Relaxed crystal structures

TlSb5S8 (Pc), relaxed in r2SCAN+rVV10:
{"group": "Pc", "cell": {"a": 8.149, "b": 19.4, "c": 12.057, "beta": 131.02}, "sites": [["Tl", "2a", 0, 0.0531, 0], ["Tl", "2a", 0.0726, 0.4443, 0.2707], ["Sb", "2a", 0.0455, 0.1288, 0.7315], ["Sb", "2a", 0.2501, 0.263, 0.2507], ["Sb", "2a", 0.2727, 0.2273, 0.5576], ["Sb", "2a", 0.4415, 0.3708, 0.0555], ["Sb", "2a", 0.4779, 0.0445, 0.4638], ["Sb", "2a", 0.4974, 0.4563, 0.7179], ["Sb", "2a", 0.6687, 0.1509, 0.2943], ["Sb", "2a", 0.6708, 0.2135, 0.998], ["Sb", "2a", 0.867, 0.2878, 0.8101], ["Sb", "2a", 0.9051, 0.3518, 0.5303], ["S", "2a", 0.0286, 0.1597, 0.2109], ["S", "2a", 0.0551, 0.4016, 0.8525], ["S", "2a", 0.0705, 0.1105, 0.5408], ["S", "2a", 0.0917, 0.4608, 0.5531], ["S", "2a", 0.2407, 0.2778, 0.7292], ["S", "2a", 0.2921, 0.2262, 0.079], ["S", "2a", 0.4089, 0.0833, 0.9521], ["S", "2a", 0.4682, 0.4032, 0.2623], ["S", "2a", 0.5089, 0.0347, 0.2765], ["S", "2a", 0.5066, 0.3422, 0.6004], ["S", "2a", 0.547, 0.4936, 0.0523], ["S", "2a", 0.6187, 0.1969, 0.461], ["S", "2a", 0.6455, 0.166, 0.801], ["S", "2a", 0.8491, 0.3231, 1.0016], ["S", "2a", 0.8613, 0.0151, 0.6803], ["S", "2a", 0.9047, 0.2928, 0.3498]]}

TlIn5S8 (C2/m), relaxed in r2SCAN+rVV10:
{"group": "C2/m", "cell": {"a": 19, "b": 3.852, "c": 9.187, "beta": 103.21}, "sites": [["Tl", "2a", 0, 0, 0], ["In", "2d", 0, 0.5, 0.5], ["In", "4i", 0.1475, 0, 0.4168], ["In", "4i", 0.7899, 0, 0.1605], ["S", "4i", 0.5714, 0, 0.2863], ["S", "4i", 0.664, 0, -0.0175], ["S", "4i", 0.2646, 0, 0.3483], ["S", "4i", 0.9163, 0, 0.3688]]}

NaBi5S8 (C2/m), relaxed in r2SCAN+rVV10:
{"group": "C2/m", "cell": {"a": 13.398, "b": 4.014, "c": 14.454, "beta": 113.22}, "sites": [["Na", "2d", 0, 0.5, 0.5], ["Bi", "2a", 0, 0, 0], ["Bi", "4i", 0.3367, 0, 0.1439], ["Bi", "4i", 0.7087, 0, 0.3649], ["S", "4i", 0.6593, 0, 0.067], ["S", "4i", -0.0141, 0, 0.1914], ["S", "4i", 0.3271, 0, 0.3218], ["S", "4i", 0.8691, 0, 0.5395]]}

LiSb5S8 (P-1), relaxed in r2SCAN+rVV10:
{"group": "P-1", "cell": {"a": 6.624, "b": 8.403, "c": 13.974, "alpha": 89.02, "beta": 111.3, "gamma": 109.89}, "sites": [["Li", "1b", 0, 0, 0.5], ["Li", "1g", 0, 0.5, 0.5], ["Sb", "2i", 0.0081, 0.2335, 0.0165], ["Sb", "2i", 0.6755, 0.9089, 0.1499], ["Sb", "2i", 0.6634, 0.4391, 0.1456], ["Sb", "2i", 0.4218, 0.1562, 0.3633], ["Sb", "2i", 0.4246, 0.6598, 0.3681], ["S", "2i", 0.3082, 0.1069, 0.0661], ["S", "2i", 0.3246, 0.5343, 0.0834], ["S", "2i", 0.975, 0.2003, 0.1956], ["S", "2i", 0.9508, 0.7544, 0.193], ["S", "2i", 0.6764, 0.9363, 0.3316], ["S", "2i", 0.6769, 0.4343, 0.3293], ["S", "2i", 0.7472, 0.2018, 0.5364], ["S", "2i", 0.7458, 0.7, 0.5383]]}

CuSb5S8 (P-1), relaxed in r2SCAN+rVV10:
{"group": "P-1", "cell": {"a": 6.606, "b": 8.295, "c": 14.539, "alpha": 108.6, "beta": 104.17, "gamma": 107.93}, "sites": [["Cu", "2i", 0.0045, 0.3419, 0.5087], ["Sb", "2i", 0.0146, 0.2501, 0.0254], ["Sb", "2i", 0.6932, 0.9911, 0.1575], ["Sb", "2i", 0.6844, 0.5186, 0.1512], ["Sb", "2i", 0.417, 0.2664, 0.3726], ["Sb", "2i", 0.4759, 0.7926, 0.3665], ["S", "2i", 0.3061, 0.1279, 0.0568], ["S", "2i", 0.3446, 0.5884, 0.1037], ["S", "2i", 0.9915, 0.3025, 0.2064], ["S", "2i", 0.967, 0.8489, 0.1881], ["S", "2i", 0.7236, 0.0947, 0.3557], ["S", "2i", 0.7232, 0.605, 0.3387], ["S", "2i", 0.7446, 0.4747, 0.5447], ["S", "2i", 0.7456, 0.9514, 0.5504]]}

LiSb5S8 (P-1), relaxed in r2SCAN+rVV10:
{"group": "P-1", "cell": {"a": 6.589, "b": 8.179, "c": 14.828, "alpha": 108.74, "beta": 102.26, "gamma": 107.47}, "sites": [["Li", "2i", 0.0119, 0.2673, 0.5077], ["Sb", "2i", 0.0166, 0.2532, 0.0311], ["Sb", "2i", 0.6912, 0.9891, 0.1568], ["Sb", "2i", 0.6763, 0.5118, 0.1422], ["Sb", "2i", 0.4228, 0.2775, 0.381], ["Sb", "2i", 0.4659, 0.7778, 0.3588], ["S", "2i", 0.2998, 0.12, 0.0525], ["S", "2i", 0.3455, 0.5925, 0.1034], ["S", "2i", 0.9942, 0.3024, 0.208], ["S", "2i", 0.962, 0.8409, 0.1838], ["S", "2i", 0.7022, 0.0734, 0.3438], ["S", "2i", 0.6972, 0.5833, 0.3217], ["S", "2i", 0.7495, 0.4748, 0.5393], ["S", "2i", 0.7412, 0.9351, 0.5352]]}

NaSb5S8 (P-1), relaxed in r2SCAN+rVV10:
{"group": "P-1", "cell": {"a": 7.014, "b": 8.027, "c": 14.763, "alpha": 108.21, "beta": 101.87, "gamma": 106.89}, "sites": [["Na", "2i", -0.0017, 0.2597, 0.5164], ["Sb", "2i", 0.0266, 0.2594, 0.0341], ["Sb", "2i", 0.6925, 0.9907, 0.1518], ["Sb", "2i", 0.6496, 0.4962, 0.1345], ["Sb", "2i", 0.4196, 0.2788, 0.3796], ["Sb", "2i", 0.4654, 0.7792, 0.3561], ["S", "2i", 0.2771, 0.1072, 0.0563], ["S", "2i", 0.3514, 0.5954, 0.1007], ["S", "2i", 0.9877, 0.3023, 0.2086], ["S", "2i", 0.9286, 0.8211, 0.1783], ["S", "2i", 0.6861, 0.0703, 0.3345], ["S", "2i", 0.6671, 0.566, 0.3142], ["S", "2i", 0.7271, 0.466, 0.5353], ["S", "2i", 0.7231, 0.9354, 0.5309]]}

AgSb5S8 (P-1), relaxed in r2SCAN+rVV10:
{"group": "P-1", "cell": {"a": 6.838, "b": 8.119, "c": 14.586, "alpha": 107.66, "beta": 103.48, "gamma": 107.52}, "sites": [["Ag", "2i", -0.0053, 0.2629, 0.5099], ["Sb", "2i", 0.0212, 0.255, 0.0279], ["Sb", "2i", 0.6895, 0.9906, 0.152], ["Sb", "2i", 0.6608, 0.5072, 0.1416], ["Sb", "2i", 0.417, 0.2807, 0.3748], ["Sb", "2i", 0.4518, 0.7836, 0.3616], ["S", "2i", 0.2913, 0.1194, 0.0602], ["S", "2i", 0.3435, 0.5931, 0.0975], ["S", "2i", 0.986, 0.3057, 0.2059], ["S", "2i", 0.945, 0.8372, 0.186], ["S", "2i", 0.686, 0.0768, 0.3382], ["S", "2i", 0.6804, 0.584, 0.3251], ["S", "2i", 0.7359, 0.467, 0.5404], ["S", "2i", 0.7328, 0.9449, 0.5388]]}
